Relaxed surfaces of TcTa2C2 (P4/nmm)

Miller indices refer to the conventional cell with roughly a = 3.1 Å, c = 12.2 Å. A slab's termination, or an adsorbate's site, needn't be the most stable one. Unless it was free, the lattice is the bulk crystal's, which may come from another functional.

A (001) slab (4 C, 4 Ta and 2 Tc atoms), relaxed in r2SCAN:
10
Lattice="3.1304 0 0 0 3.1304 0 0 0 24.762" pbc="T T F"
C 2.348 2.348 7.414
Ta 0.783 0.783 7.56
C 0.783 0.783 9.582
Ta 2.348 2.348 9.726
Tc 0.783 0.783 11.614
Tc 2.348 2.348 13.148
Ta 0.783 0.783 15.036
C 2.348 2.348 15.18
Ta 2.348 2.348 17.202
C 0.783 0.783 17.348

A (110) slab (20 C, 20 Ta and 10 Tc atoms), relaxed in r2SCAN:
50
Lattice="4.4271 0 0 0 12.1089 0 0 0 23.7542" pbc="T T F"
C 0 2.687 7.333
C 2.214 4.92 7.322
C 0 7.189 7.322
C 2.214 9.422 7.333
Ta 2.214 2.808 7.539
Ta 0 4.95 7.536
Ta 2.214 7.159 7.536
Ta 0 9.301 7.539
Tc 0 0.67 7.718
Tc 2.214 11.439 7.718
C 2.214 2.772 9.637
C 0 4.924 9.636
C 2.214 7.184 9.636
C 0 9.337 9.637
Ta 0 2.707 9.665
Ta 2.214 4.942 9.653
Ta 0 7.167 9.653
Ta 2.214 9.402 9.665
Tc 2.214 0.739 9.789
Tc 0 11.37 9.789
Tc 0 0.774 11.877
C 0 2.791 11.877
Ta 2.214 2.76 11.877
Ta 0 4.945 11.877
C 2.214 4.938 11.877
C 0 7.171 11.877
Ta 2.214 7.164 11.877
Ta 0 9.349 11.877
C 2.214 9.318 11.877
Tc 2.214 11.335 11.877
Tc 2.214 0.739 13.965
Tc 0 11.37 13.965
Ta 0 2.707 14.089
C 2.214 2.772 14.117
C 0 4.924 14.119
Ta 2.214 4.942 14.102
Ta 0 7.167 14.102
C 2.214 7.184 14.119
C 0 9.337 14.117
Ta 2.214 9.402 14.089
Tc 0 0.67 16.036
Tc 2.214 11.439 16.036
Ta 2.214 2.808 16.215
Ta 0 4.95 16.218
Ta 2.214 7.159 16.218
Ta 0 9.301 16.215
C 0 2.687 16.422
C 2.214 4.92 16.432
C 0 7.189 16.432
C 2.214 9.422 16.422
